Relaxed structures from a DFT study of randomly placed N vacancies in Ta2N (P-3m1); 3.0 per 100 lattice sites, or 9% of the N sites

They can include metastable forms, forms that only their symmetry keeps from distorting, and reference structures, such as a clean host or a free molecule. Many lattices were held, and may come from another functional. Learned potentials proposed many of the starting structures, and made any amorphous part.

A periodic cell (60 N and 132 Ta atoms), relaxed in PBEsol with the lattice free:
192
Lattice="6.1097 -5.3138 9.7002 9.2091 10.7052 0.0129 -7.548 7.9319 9.6332" pbc="T T T"
Ta -0.045 1.795 1.214
Ta 4.598 4.457 1.218
Ta 6.12 7.158 1.232
Ta 7.538 9.897 1.24
Ta 9.191 8.9 3.494
Ta 4.57 0.917 3.62
Ta 1.542 0.99 3.567
Ta 6.122 3.546 3.609
Ta 0.081 3.607 3.565
Ta 3.095 3.589 3.592
Ta 1.6 6.246 3.586
Ta 4.638 6.202 3.596
Ta 7.634 6.192 3.595
Ta 3.197 8.857 3.593
Ta 6.345 8.746 3.716
Ta 5.025 11.328 3.652
Ta 7.963 11.434 3.662
N 1.521 2.699 4.847
N 3.092 5.331 4.843
N 0.063 5.351 4.831
N 1.611 7.994 4.82
N 3.208 10.623 4.82
N 2.976 0.028 4.855
N 4.577 2.676 4.858
N 7.647 2.69 4.864
N 6.129 5.324 4.861
N 9.163 5.398 4.873
N 4.647 7.957 4.854
N 10.631 8.112 4.859
Ta 1.233 -0.743 5.999
Ta -0.184 1.909 6.016
Ta 9.011 7.277 6.031
Ta 4.497 -0.862 6.08
Ta 2.987 1.782 6.076
Ta 6.106 1.783 6.082
Ta 4.589 4.413 6.091
Ta -1.461 4.492 6.09
Ta 1.545 4.453 6.084
Ta 7.656 4.476 6.088
Ta 0.061 7.126 6.074
Ta 3.084 7.074 6.094
Ta 6.104 7.072 6.124
Ta 12.137 7.223 6.075
Ta 1.606 9.74 6.067
Ta 4.623 9.696 6.115
Ta 7.414 10.01 6.053
Ta 3.188 12.351 6.074
Ta 6.026 12.56 6.061
Ta 4.755 15.124 6.085
Ta 3.075 -1.776 8.429
Ta 6.123 -1.744 8.441
Ta 1.574 0.883 8.431
Ta 4.614 0.911 8.435
Ta 7.67 0.914 8.442
Ta -2.969 3.506 8.439
Ta 0.063 3.533 8.446
Ta 3.105 3.563 8.449
Ta 6.161 3.572 8.449
Ta -4.514 6.175 8.412
Ta -1.455 6.191 8.443
Ta -2.965 8.852 8.405
Ta 0.091 8.862 8.438
Ta 9.264 8.887 8.448
Ta -1.411 11.516 8.403
Ta 1.648 11.532 8.431
Ta 4.722 11.531 8.446
Ta 0.119 14.187 8.401
Ta 3.181 14.203 8.42
Ta 9.223 3.587 8.454
Ta 12.245 3.602 8.455
Ta 1.596 6.213 8.458
Ta 4.658 6.226 8.465
Ta 7.722 6.23 8.455
Ta 10.797 6.224 8.455
Ta 13.76 6.286 8.455
Ta 3.149 8.878 8.468
Ta 6.216 8.877 8.465
Ta 7.767 11.54 8.461
N -4.522 7.954 9.633
N -2.957 10.622 9.63
N -1.414 13.301 9.636
N 0.096 15.996 9.642
N 3.153 15.99 9.645
N 4.564 -2.646 9.676
N 7.63 -2.64 9.679
N 3.084 0.01 9.671
N 6.128 0.018 9.674
N 9.199 0.035 9.68
N -1.463 2.624 9.681
N 1.581 2.653 9.676
N 4.633 2.676 9.678
N 7.684 2.677 9.68
N 10.727 2.711 9.693
N -3.003 5.291 9.66
N 0.064 5.306 9.678
N 3.116 5.324 9.687
N 6.192 5.334 9.686
N 9.244 5.345 9.685
N 15.26 5.409 9.703
N -1.46 7.969 9.661
N 1.6 7.98 9.687
N 4.674 7.989 9.7
N 7.737 7.996 9.696
N 10.763 8.025 9.676
N 0.095 10.634 9.66
N 3.163 10.656 9.685
N 6.227 10.654 9.7
N 9.266 10.666 9.688
N 1.636 13.318 9.654
N 4.689 13.321 9.679
Ta 4.604 -0.854 10.918
Ta 7.654 -0.87 10.903
Ta 0.061 1.753 10.914
Ta 3.109 1.779 10.916
Ta 6.156 1.784 10.918
Ta 9.195 1.782 10.923
Ta -1.475 4.414 10.906
Ta 1.586 4.426 10.918
Ta 4.648 4.439 10.921
Ta 7.698 4.436 10.927
Ta -6.095 7.076 10.861
Ta -3.009 7.07 10.888
Ta 0.059 7.086 10.91
Ta 3.125 7.091 10.922
Ta 6.194 7.097 10.93
Ta 9.258 7.104 10.912
Ta -4.513 9.726 10.851
Ta -1.454 9.738 10.886
Ta 1.606 9.755 10.91
Ta 4.673 9.76 10.926
Ta 7.737 9.771 10.933
Ta 10.776 9.82 10.923
Ta 0.096 12.418 10.875
Ta 3.145 12.434 10.909
Ta 6.213 12.437 10.925
Ta 1.602 15.113 10.865
Ta 4.668 15.108 10.905
Ta 10.716 4.46 10.965
Ta 12.246 7.207 10.955
Ta 3.34 -1.925 13.33
Ta 1.644 0.801 13.27
Ta 4.663 0.897 13.283
Ta 0.065 3.513 13.27
Ta 3.133 3.544 13.28
Ta 6.206 3.581 13.288
Ta -4.568 6.217 13.251
Ta -1.478 6.182 13.268
Ta 1.607 6.198 13.276
Ta 4.697 6.223 13.284
Ta 7.852 6.212 13.29
Ta 0.085 8.844 13.269
Ta 9.508 8.771 13.315
Ta 3.169 8.875 13.279
Ta 6.285 8.874 13.291
Ta 1.629 11.519 13.262
Ta 7.788 11.521 13.287
Ta 4.695 11.559 13.287
Ta 3.113 14.23 13.266
Ta 6.197 14.233 13.29
N 3.15 -0.032 14.503
N -1.458 2.609 14.483
N 1.602 2.622 14.486
N 4.657 2.669 14.511
N -3.036 5.306 14.491
N 0.058 5.289 14.495
N 3.14 5.32 14.503
N 6.239 5.347 14.502
N -1.475 7.945 14.498
N 1.621 7.971 14.5
N 4.715 7.997 14.506
N 7.834 7.978 14.501
N 9.329 10.612 14.496
N 3.16 10.662 14.512
N 6.247 10.652 14.51
N 4.66 13.353 14.507
Ta 0.076 1.725 15.72
Ta -1.497 4.392 15.716
Ta 1.595 4.411 15.727
Ta 4.669 4.45 15.741
Ta 0.068 7.059 15.715
Ta 3.158 7.094 15.725
Ta 6.239 7.102 15.735
Ta 1.632 9.744 15.721
Ta 7.808 9.739 15.729
Ta 4.707 9.773 15.729
Ta 6.21 12.437 15.713
Ta 3.138 12.459 15.725
Ta 3.131 1.787 15.753
Ta 0.075 3.526 18.083
Ta 1.635 6.192 18.081
Ta 3.179 8.857 18.085
Ta 7.721 11.573 18.105

A periodic cell (60 N and 132 Ta atoms), relaxed in PBEsol with the lattice free:
192
Lattice="10.705 7.9602 -0.0027 -4.5744 7.9478 9.6905 7.6542 -7.9637 9.6919" pbc="T T T"
N 0.014 0.014 0.002
Ta 3.084 1.786 1.239
Ta 4.589 4.402 1.237
Ta 7.625 4.414 1.237
Ta 9.18 7.081 1.238
Ta 3.061 -1.794 3.609
Ta 1.527 0.876 3.611
Ta 4.583 0.88 3.628
Ta 7.648 0.884 3.608
Ta -0.002 3.53 3.623
Ta 3.048 3.534 3.624
Ta 6.109 3.55 3.622
Ta 9.18 3.54 3.604
Ta 4.551 6.212 3.605
Ta 7.628 6.205 3.607
Ta 10.701 6.186 3.605
Ta 9.166 8.844 3.61
N 4.58 -2.671 4.846
N 6.114 -0.014 4.847
N 10.728 2.648 4.837
N 7.656 2.654 4.833
N 6.101 5.329 4.846
N 9.177 5.309 4.837
N 12.248 5.29 4.843
N 10.704 7.945 4.841
N 4.546 7.98 4.839
N 7.623 7.964 4.843
N 3.058 -0.016 4.851
N 1.527 2.648 4.858
N 4.582 2.658 4.856
N 0.008 5.315 4.862
N 3.05 5.325 4.857
N 9.165 10.614 4.85
Ta 6.105 -3.555 6.067
Ta 4.592 -0.896 6.089
Ta 7.655 -0.886 6.064
Ta -0.005 1.758 6.086
Ta 3.055 1.762 6.088
Ta 6.125 1.767 6.073
Ta 9.186 1.761 6.061
Ta 12.259 1.771 6.08
Ta -1.537 4.415 6.089
Ta 1.532 4.436 6.086
Ta 4.59 4.429 6.086
Ta 7.65 4.424 6.063
Ta 10.724 4.404 6.072
Ta 13.767 4.396 6.083
Ta 0.004 7.073 6.107
Ta 3.032 7.117 6.086
Ta 6.098 7.088 6.087
Ta 9.169 7.069 6.081
Ta 12.232 7.065 6.083
Ta 4.532 9.73 6.089
Ta 7.627 9.725 6.084
Ta 3.081 -1.778 8.444
Ta 6.154 -1.786 8.444
Ta 9.173 -1.791 8.448
Ta 12.247 -1.795 8.446
Ta 7.658 0.846 8.431
Ta 10.705 0.88 8.438
Ta 9.171 3.521 8.43
Ta 4.594 6.179 8.444
Ta 7.654 6.156 8.448
Ta 10.716 6.175 8.442
Ta 7.666 -4.406 8.453
Ta 1.546 0.873 8.452
Ta 4.626 0.881 8.454
Ta 13.78 0.882 8.465
Ta 16.842 0.889 8.455
Ta 0.017 3.527 8.455
Ta 3.076 3.524 8.451
Ta 6.148 3.513 8.456
Ta 12.251 3.529 8.456
Ta 15.339 3.549 8.465
Ta -1.513 6.181 8.455
Ta 1.541 6.174 8.469
Ta 0.022 8.83 8.45
Ta 3.055 8.842 8.497
Ta 6.119 8.837 8.452
Ta 9.183 8.831 8.454
Ta 4.598 11.497 8.469
Ta 7.656 11.495 8.451
Ta 6.138 14.153 8.454
N 6.149 -5.297 9.701
N 9.2 -5.294 9.696
N 10.712 -2.664 9.684
N 13.762 -2.666 9.685
N 4.622 -2.65 9.695
N 3.081 -0.017 9.685
N 6.149 -0.011 9.691
N 9.185 -0.019 9.672
N 12.241 -0.017 9.677
N 15.308 -0.001 9.69
N 1.557 2.637 9.69
N 4.618 2.629 9.693
N 10.7 2.639 9.671
N 13.78 2.651 9.691
N 0.016 5.299 9.701
N 3.077 5.294 9.701
N 6.137 5.285 9.686
N 9.179 5.281 9.681
N 12.255 5.297 9.682
N 4.606 7.934 9.693
N 7.651 7.937 9.677
N 10.713 7.933 9.682
N -1.508 7.97 9.692
N 1.535 7.956 9.708
N 3.057 10.604 9.703
N 6.122 10.609 9.692
N 9.189 10.604 9.682
N 4.604 13.262 9.698
N 7.661 13.268 9.694
Ta 7.669 -6.168 10.934
Ta 6.155 -3.529 10.933
Ta 9.213 -3.543 10.949
Ta 4.626 -0.903 10.927
Ta 7.664 -0.869 10.933
Ta 10.703 -0.902 10.911
Ta 13.773 -0.888 10.93
Ta 3.082 1.746 10.928
Ta 6.153 1.761 10.94
Ta 9.166 1.772 10.88
Ta 12.239 1.754 10.909
Ta 15.31 1.769 10.933
Ta -1.511 4.411 10.92
Ta 1.547 4.401 10.932
Ta 4.631 4.386 10.92
Ta 7.67 4.399 10.943
Ta 10.698 4.398 10.908
Ta 13.777 4.41 10.925
Ta -3.041 7.074 10.936
Ta 0.013 7.084 10.932
Ta 3.077 7.054 10.935
Ta 6.135 7.054 10.928
Ta 9.188 7.062 10.927
Ta 12.249 7.056 10.921
Ta 1.53 9.724 10.946
Ta 4.605 9.713 10.931
Ta 7.662 9.713 10.91
Ta 10.725 9.71 10.912
Ta 6.13 12.372 10.936
Ta 6.147 -1.766 13.317
Ta 9.178 -1.774 13.304
Ta 1.531 0.883 13.299
Ta 4.605 0.875 13.303
Ta 7.68 0.871 13.294
Ta 10.675 0.9 13.257
Ta 13.728 0.903 13.3
Ta 0.005 3.514 13.294
Ta 3.076 3.526 13.292
Ta 6.135 3.526 13.309
Ta 9.205 3.502 13.298
Ta 12.228 3.53 13.296
Ta 15.301 3.539 13.3
Ta 1.545 6.172 13.298
Ta 4.609 6.179 13.291
Ta 7.669 6.176 13.292
Ta 10.721 6.162 13.292
Ta 13.778 6.183 13.292
Ta 6.161 8.84 13.293
Ta 9.201 8.848 13.288
Ta 7.676 11.475 13.287
N 4.592 -2.661 14.543
N 3.076 -0.017 14.537
N 6.15 -0.012 14.537
N 1.541 2.635 14.536
N 4.601 2.637 14.538
N 7.68 2.633 14.525
N 13.747 2.65 14.538
N 3.077 5.286 14.536
N 6.147 5.301 14.533
N 9.2 5.292 14.528
N 12.236 5.3 14.538
N 4.621 7.942 14.522
N 7.676 7.951 14.528
N 10.72 7.955 14.528
Ta 4.601 -0.901 15.777
Ta 6.156 1.741 15.761
Ta 3.08 1.751 15.782
Ta 9.189 1.765 15.796
Ta 4.617 4.402 15.758
Ta 7.691 4.405 15.757
Ta 10.711 4.422 15.786
Ta 13.744 4.399 15.775
Ta 6.144 7.059 15.778
Ta 9.195 7.09 15.768
Ta 12.247 7.071 15.781
Ta 10.714 9.721 15.775
Ta 4.64 0.891 18.145
Ta 6.129 3.534 18.129
Ta 9.198 3.518 18.141
Ta 10.734 6.179 18.139

A periodic cell (60 N and 132 Ta atoms), relaxed in PBEsol with the lattice free:
192
Lattice="-6.0802 5.2839 9.6897 -10.7297 -7.9626 -4.8625 3.0722 -10.6064 9.7022" pbc="T T T"
Ta -12.24 -7.085 -1.255
Ta -9.169 -7.093 -1.252
Ta -7.637 -4.429 -1.252
Ta -10.704 -9.741 -1.24
Ta -4.589 -4.426 -1.231
N -9.158 -10.63 -0.003
N -10.711 -7.965 -0.017
N -7.633 -7.977 -0.005
N -12.247 -5.305 -0.022
N -9.176 -5.308 -0.029
N -6.111 -5.325 -0.009
N -4.59 -2.645 0.006
Ta -7.641 -11.514 1.239
Ta -6.092 -8.867 1.233
Ta -9.176 -8.848 1.222
Ta -10.711 -6.199 1.21
Ta -7.647 -6.2 1.21
Ta -4.589 -6.196 1.236
Ta -9.18 -3.544 1.216
Ta -6.126 -3.527 1.23
Ta -3.06 -3.534 1.242
Ta -4.601 -0.881 1.242
Ta -1.511 -0.899 1.24
Ta -7.636 -15.038 3.612
Ta -9.177 -12.396 3.598
Ta -6.113 -12.376 3.602
Ta -10.706 -9.733 3.593
Ta -7.656 -9.724 3.599
Ta -4.592 -9.723 3.622
Ta -12.244 -7.066 3.587
Ta -9.185 -7.065 3.581
Ta -6.142 -7.063 3.6
Ta -3.056 -7.078 3.611
Ta -10.675 -4.45 3.595
Ta -13.761 -4.445 3.583
Ta -7.653 -4.427 3.589
Ta -4.59 -4.425 3.601
Ta -1.515 -4.423 3.612
Ta -9.166 -1.796 3.592
Ta -6.109 -1.773 3.613
Ta -3.051 -1.772 3.602
Ta -4.578 0.876 3.616
N -6.114 -15.924 4.846
N -7.639 -13.266 4.838
N -4.575 -13.262 4.845
N -9.173 -10.614 4.841
N -6.132 -10.599 4.845
N -3.055 -10.621 4.848
N -10.707 -7.956 4.823
N -4.597 -7.956 4.843
N -1.513 -7.954 4.846
N -7.667 -7.947 4.845
N -12.237 -5.317 4.823
N -6.133 -5.31 4.844
N -3.071 -5.307 4.841
N -13.742 -2.684 4.833
N -10.693 -2.673 4.83
N -7.656 -2.661 4.839
N -1.517 -2.657 4.845
N -9.176 -0.002 4.834
N -6.119 -0.013 4.841
N -3.044 -0.008 4.843
N 0.015 -5.313 4.856
N -4.581 -2.663 4.853
Ta -7.651 -16.814 6.082
Ta -9.184 -14.161 6.078
Ta -6.117 -14.152 6.082
Ta -10.71 -11.501 6.056
Ta -7.65 -11.499 6.078
Ta -4.582 -11.505 6.071
Ta -1.536 -11.509 6.083
Ta -12.246 -8.847 6.06
Ta -9.192 -8.824 6.083
Ta -6.129 -8.833 6.084
Ta -3.064 -8.837 6.074
Ta -0.007 -8.843 6.094
Ta -13.785 -6.192 6.068
Ta -10.719 -6.199 6.057
Ta -7.688 -6.17 6.066
Ta -4.6 -6.189 6.092
Ta -1.528 -6.19 6.088
Ta 1.555 -6.207 6.093
Ta -15.274 -3.585 6.066
Ta -12.219 -3.575 6.071
Ta -9.175 -3.546 6.073
Ta -6.139 -3.55 6.084
Ta -3.054 -3.541 6.086
Ta 0.021 -3.545 6.086
Ta -13.743 -0.915 6.071
Ta -10.691 -0.884 6.076
Ta -7.646 -0.885 6.079
Ta -4.581 -0.887 6.081
Ta -1.514 -0.891 6.082
Ta -6.117 1.761 6.066
Ta -3.05 1.766 6.067
Ta -10.701 -15.035 8.44
Ta -7.637 -15.032 8.445
Ta -12.222 -12.366 8.445
Ta -9.18 -12.379 8.445
Ta -13.721 -9.762 8.439
Ta -10.703 -9.761 8.447
Ta -7.635 -9.734 8.443
Ta -4.558 -9.742 8.448
Ta -1.52 -9.747 8.444
Ta -15.255 -7.113 8.45
Ta -12.181 -7.114 8.437
Ta -6.113 -7.074 8.446
Ta -12.185 -1.816 8.441
Ta -9.138 -1.814 8.449
Ta -6.085 -1.779 8.449
Ta -3.04 -1.774 8.448
Ta -4.567 0.884 8.444
Ta -6.069 3.508 8.444
Ta -6.087 -12.372 8.452
Ta -3.048 -12.368 8.464
Ta 0 -12.363 8.477
Ta 1.552 -9.725 8.457
Ta -9.152 -7.085 8.454
Ta -3.037 -7.106 8.458
Ta 0.022 -7.085 8.458
Ta -13.709 -4.46 8.453
Ta -10.624 -4.478 8.462
Ta -7.618 -4.436 8.466
Ta -4.562 -4.435 8.454
Ta -1.502 -4.433 8.457
Ta -7.606 0.878 8.454
N -10.7 -13.264 9.686
N -7.64 -13.267 9.685
N -4.57 -13.255 9.691
N -9.163 -10.628 9.689
N -6.105 -10.612 9.687
N 0.007 -10.613 9.702
N -13.722 -7.998 9.679
N -10.681 -7.982 9.686
N -7.627 -7.966 9.692
N -4.568 -7.975 9.682
N -1.516 -7.979 9.694
N 1.553 -7.973 9.705
N -12.177 -5.347 9.687
N -6.097 -5.332 9.698
N -3.047 -5.324 9.694
N 0.019 -5.324 9.698
N -10.658 -2.697 9.686
N -7.617 -2.667 9.696
N -4.57 -2.662 9.696
N -1.512 -2.643 9.685
N -9.145 -0.017 9.683
N -6.089 -0.011 9.693
N -3.044 0.005 9.684
N -7.601 2.635 9.686
N -6.08 5.266 9.69
Ta -9.171 -14.157 10.931
Ta -10.708 -11.5 10.925
Ta -7.634 -11.505 10.929
Ta -4.567 -11.492 10.936
Ta -12.21 -8.883 10.932
Ta -9.169 -8.856 10.91
Ta -6.082 -8.863 10.916
Ta -3.04 -8.876 10.926
Ta -0.001 -8.861 10.936
Ta -7.636 -6.197 10.922
Ta -4.57 -6.213 10.939
Ta -1.512 -6.192 10.939
Ta -9.138 -3.569 10.941
Ta -6.107 -3.56 10.929
Ta -3.044 -3.546 10.917
Ta -7.621 -0.901 10.936
Ta -4.562 -0.879 10.932
Ta -6.074 1.756 10.934
Ta -10.662 -6.226 10.952
Ta -12.203 -12.425 13.306
Ta -9.146 -12.401 13.285
Ta -10.648 -9.74 13.314
Ta -7.619 -9.728 13.293
Ta -4.588 -9.719 13.315
Ta -9.13 -7.103 13.306
Ta -6.1 -7.085 13.281
Ta -3.033 -7.075 13.297
Ta -7.605 -4.455 13.316
Ta -4.534 -4.421 13.301
Ta -6.067 -1.787 13.298
N -9.133 -10.634 14.539
N -1.515 -7.956 14.538
N -4.577 -7.949 14.535
N -6.085 -5.335 14.54
N -3.029 -5.305 14.543
N -4.538 -2.68 14.547
Ta -9.126 -8.848 15.783
Ta -6.114 -8.834 15.781
Ta -4.575 -6.21 15.786
Ta -1.505 -6.174 15.769
Ta -3.011 -3.546 15.789
